Relaxed surfaces of BaGeO3 (P63cm)

Miller indices refer to the conventional cell with roughly a = 9.8 Å, c = 5.0 Å. A slab's termination, or an adsorbate's site, needn't be the most stable one. Unless it was free, the lattice is the bulk crystal's, which may come from another functional.

A (11-20) slab (18 Ba, 18 Ge and 54 O atoms), relaxed in r2SCAN:
90
Lattice="4.9515 0 0 0 17.3043 0 0 0 29.1289" pbc="T T F"
O 3.391 2.883 8.108
O 4.054 8.652 8.118
O 3.391 14.421 8.108
Ba 3.682 0 8.16
Ba 3.711 5.772 8.15
Ba 3.711 11.533 8.15
O 0.892 1.583 8.848
O 0.891 4.191 8.849
O 0.891 13.114 8.849
O 0.892 15.721 8.848
O 1.605 7.349 8.86
O 1.605 9.955 8.86
Ge 2.126 2.889 9.486
Ge 4.623 2.884 9.539
Ge 0.37 8.652 9.495
Ge 2.126 14.415 9.486
Ge 4.623 14.42 9.539
Ge 2.825 8.652 9.553
O 3.363 1.618 10.286
O 3.363 4.159 10.28
O 4.088 7.381 10.292
O 4.088 9.923 10.292
O 3.363 13.145 10.28
O 3.363 15.687 10.286
O 0.892 2.885 10.999
O 1.608 8.652 11.01
O 0.892 14.419 10.999
Ba 1.245 0 11.261
Ba 1.213 5.76 11.271
Ba 1.213 11.544 11.271
Ba 3.695 2.891 12.867
Ba 3.697 8.652 12.884
Ba 3.695 14.413 12.867
O 4.126 0 13.103
O 3.343 5.769 13.103
O 3.343 11.535 13.103
O 1.653 1.263 13.838
O 0.866 4.501 13.841
O 0.866 7.028 13.836
O 0.866 10.276 13.836
O 0.866 12.803 13.841
O 1.653 16.042 13.838
Ge 0.406 0 14.565
Ge 2.881 0 14.564
Ge 2.112 5.766 14.566
Ge 4.588 5.766 14.563
Ge 2.112 11.538 14.566
Ge 4.588 11.538 14.563
O 4.129 1.263 15.291
O 3.341 4.501 15.288
O 3.342 7.028 15.293
O 3.342 10.276 15.293
O 3.341 12.803 15.288
O 4.129 16.042 15.291
O 1.651 0 16.026
O 0.867 5.769 16.026
O 0.867 11.535 16.026
Ba 1.221 8.652 16.245
Ba 1.219 2.891 16.262
Ba 1.219 14.413 16.262
Ba 3.721 0 17.868
Ba 3.689 5.76 17.858
Ba 3.689 11.544 17.858
O 3.368 2.885 18.13
O 4.083 8.652 18.119
O 3.368 14.419 18.13
O 0.887 1.618 18.843
O 0.888 4.159 18.849
O 1.612 7.381 18.837
O 1.612 9.923 18.837
O 0.888 13.145 18.849
O 0.887 15.687 18.843
Ge 2.147 2.884 19.59
Ge 4.602 2.889 19.643
Ge 0.35 8.652 19.575
Ge 2.845 8.652 19.634
Ge 2.147 14.42 19.59
Ge 4.602 14.415 19.643
O 3.368 1.583 20.281
O 3.367 4.191 20.28
O 4.08 7.349 20.269
O 4.08 9.955 20.269
O 3.367 13.114 20.28
O 3.368 15.721 20.281
Ba 1.206 0 20.969
O 0.915 2.883 21.021
Ba 1.235 5.772 20.979
O 1.579 8.652 21.011
Ba 1.235 11.533 20.979
O 0.915 14.421 21.021

A (20-21) slab (24 Ba, 24 Ge and 72 O atoms), relaxed in r2SCAN with the first 40 atoms held:
120
Lattice="9.9907 0 0 4.9953 13.1502 0 0 0 28.8586" pbc="T T F"
O 10.72 6.005 12.109
O 9.264 1.422 12.407
Ba 6.652 8.376 12.504
Ge 4.995 12.813 12.55
O 5.728 11.045 12.681
O 3.536 4.353 12.814
O 11.449 8.7 12.787
Ba 8.322 4.61 13.052
O 1.459 0.587 13.362
O 4.263 7.046 13.495
O 10.72 11.395 13.465
Ba 6.664 0.857 13.584
Ge 4.995 5.289 13.636
Ge 9.991 9.626 13.595
O 9.262 7.869 13.738
O 5.722 3.519 13.769
O 10.717 3.286 14.036
Ba 13.329 10.241 14.132
Ge 9.991 1.527 14.179
O 14.254 12.909 14.31
O 6.454 6.218 14.443
O 8.532 10.565 14.416
Ba 11.66 6.474 14.681
O 8.532 2.451 14.991
O 4.266 0.11 15.094
O 5.728 8.91 15.124
Ba 3.326 2.721 15.213
Ge 9.991 11.49 15.224
Ge 4.995 7.153 15.265
O 4.269 5.383 15.398
O 10.72 9.734 15.367
O 9.264 5.15 15.665
Ge 9.991 3.391 15.808
Ba 6.652 12.105 15.761
O 0.732 1.623 15.939
O 11.449 12.429 16.045
O 3.536 8.082 16.072
Ba 8.322 8.338 16.31
O 11.45 4.316 16.62
O 4.263 10.774 16.753
O 8.56 12.416 7.238
O 8.33 3.354 7.937
Ba 6.306 12.912 8.244
O 8.618 6.449 8.562
Ge 9.522 12.752 8.592
O 6 7.983 8.718
O 5.722 0.97 8.847
Ge 9.733 3.67 8.863
O 13.079 8.267 8.92
Ba 8.426 9.022 8.87
Ba 6.614 5.119 8.966
O 4.583 10.801 9.029
O 10.936 5.003 9.134
Ge 4.643 8.942 9.145
O 10.528 2.134 9.154
O 10.067 11.422 9.517
O 3.426 0.615 9.717
Ba 8.229 1.04 9.931
Ge 9.588 6.078 9.963
Ge 4.764 1.777 10.185
O 4.179 3.479 10.157
O 10.567 7.665 10.197
O 6.98 10.55 10.248
O 8.945 4.302 10.431
Ba 11.908 10.085 10.516
Ba 2.931 6.325 10.672
Ge 5.337 10.951 10.802
O 5.688 12.829 10.794
O 6.351 2.464 11.044
O 4.624 9.221 10.991
O 8.425 6.847 11.27
Ba 1.649 2.725 11.47
O 13.517 11.941 11.718
O 5.731 5.182 11.854
O 9.275 9.5 11.86
Ba 8.312 12.034 11.941
O 4.246 1.696 12.018
Ge 5.004 3.473 11.956
Ge 9.959 7.667 11.99
Ba 6.751 4.474 16.511
O 5.851 1.893 16.763
Ge 5.029 0.198 16.86
Ge 5.001 9.124 16.883
O 5.708 7.214 17.042
O 9.272 11.658 17.027
Ba 8.481 0.587 17.189
O 10.644 6.962 17.34
Ge 9.973 5.225 17.452
O 9.234 3.492 17.554
O 6.531 9.879 17.6
O 3.725 1.309 17.867
Ba 11.896 10.383 18.051
O 8.468 6.105 18.345
Ba 3.166 6.674 18.372
O 6.022 12.472 18.444
O 5.929 0.165 18.63
Ge 5.326 1.849 18.666
O 4.405 9.112 18.718
O 6.195 3.433 18.883
O 9.198 8.818 18.921
Ge 5.478 10.689 18.972
Ge 9.945 7.044 19.131
Ba 1.914 2.706 19.214
O 10.666 5.292 19.234
O 9.259 1.475 19.579
O 3.689 4.66 19.737
Ba 6.711 7.821 19.838
O 11.424 8.102 19.822
O 14.118 11.7 19.83
Ge 0.165 0.027 19.949
Ba 8.443 12.105 19.997
Ge 5.122 3.944 20.338
Ba 8.493 3.901 20.267
O 6.577 10.288 20.276
O 4.646 2.174 20.351
Ge 10 8.93 20.612
O 1.528 0.532 20.871
O 9.232 7.308 20.913
O 6.269 4.806 21.248
O 10.053 10.457 21.266

A (21-30) slab (24 Ba, 24 Ge and 72 O atoms), relaxed in r2SCAN with the first 60 atoms held:
120
Lattice="4.9515 0 0 0 26.4328 0 0 0 30.6572" pbc="T T F"
O 0.871 6.173 12.129
O 4.126 1.612 12.262
O 3.346 12.116 12.471
Ge 2.116 7.552 12.603
Ge 4.592 7.552 12.603
Ba 1.22 16.357 12.609
Ba 3.696 25.167 12.601
O 1.65 2.99 12.739
O 0.871 13.489 12.947
O 3.346 8.93 13.084
O 1.65 0.51 13.216
O 3.346 22.378 13.352
O 3.346 6.447 13.556
Ge 0.404 1.888 13.693
Ge 2.879 1.888 13.693
Ba 1.22 10.697 13.686
Ba 3.696 19.511 13.701
O 0.871 23.762 13.831
O 0.871 7.831 14.035
O 4.126 3.266 14.171
O 0.871 21.279 14.303
O 3.346 16.72 14.44
O 4.126 0.786 14.648
Ba 1.22 5.042 14.786
Ba 3.696 13.852 14.778
Ge 2.116 22.657 14.784
Ge 4.592 22.657 14.784
O 0.871 18.093 14.916
O 1.65 2.164 15.125
O 3.346 24.036 15.258
O 0.871 15.613 15.399
O 4.126 11.053 15.532
O 3.346 21.556 15.741
Ba 3.696 8.174 15.871
Ge 2.116 16.993 15.874
Ge 4.592 16.993 15.874
Ba 1.22 25.797 15.879
O 1.65 12.431 16.009
O 0.871 22.929 16.217
O 3.346 18.37 16.354
O 1.65 9.95 16.486
O 3.346 5.385 16.622
O 3.346 15.887 16.826
Ba 3.696 2.519 16.972
Ge 0.404 11.328 16.964
Ge 2.879 11.328 16.964
Ba 1.22 20.138 16.956
O 0.871 6.769 17.101
O 0.871 17.272 17.306
O 4.126 12.706 17.441
O 0.871 4.287 17.573
O 3.346 26.161 17.711
O 4.126 10.226 17.918
Ba 3.696 23.292 18.049
Ge 2.116 5.664 18.054
Ge 4.592 5.664 18.054
Ba 1.22 14.483 18.056
O 0.871 1.101 18.186
O 1.65 11.604 18.396
O 3.346 7.044 18.528
O 3.454 24.071 7.994
Ba 3.734 21.423 8.495
O 0.972 25.56 8.5
O 4.058 18.542 9.014
O 0.931 23.032 8.99
Ge 2.194 24.401 9.269
Ge 4.658 24.496 9.334
Ba 3.75 15.823 9.538
O 1.609 19.966 9.494
O 3.426 25.869 9.901
O 1.604 17.409 9.983
O 3.379 12.895 10.094
Ba 1.206 0.791 10.423
Ge 0.373 18.829 10.365
Ge 2.828 18.841 10.423
O 3.393 23.375 10.382
O 0.874 14.327 10.564
Ba 3.675 10.178 10.656
O 4.091 20.207 10.908
O 0.907 24.754 10.864
O 0.879 11.778 11.088
O 3.358 7.257 11.213
Ge 2.113 13.206 11.439
O 4.088 17.716 11.386
Ge 4.607 13.22 11.502
Ba 1.202 22.034 11.558
O 0.868 8.7 11.707
Ba 3.676 4.554 11.754
O 1.611 19.094 11.853
O 3.347 14.591 11.96
O 0.871 25.058 18.698
O 4.086 20.555 18.804
Ba 1.2 8.662 18.904
O 3.343 4.516 18.95
Ba 3.678 17.615 19.1
Ge 4.588 0.01 19.218
Ge 2.132 26.429 19.156
O 1.612 21.933 19.271
O 0.883 5.959 19.444
O 3.354 1.438 19.569
O 1.616 19.442 19.749
O 3.383 14.895 19.793
Ba 1.2 3.038 20.001
O 3.35 25.323 20.094
Ba 3.682 12.425 20.234
Ge 0.352 20.808 20.235
O 0.918 16.274 20.275
Ge 2.849 20.82 20.292
O 0.903 0.321 20.563
O 4.079 22.241 20.674
O 0.95 13.78 20.756
Ba 1.274 23.827 21.12
O 4.085 19.683 21.163
Ge 2.182 15.153 21.323
Ge 4.669 15.248 21.388
O 1.582 21.107 21.643
O 3.407 16.617 21.667
O 3.448 14.089 22.157
Ba 1.258 18.226 22.163
O 0.979 15.578 22.663
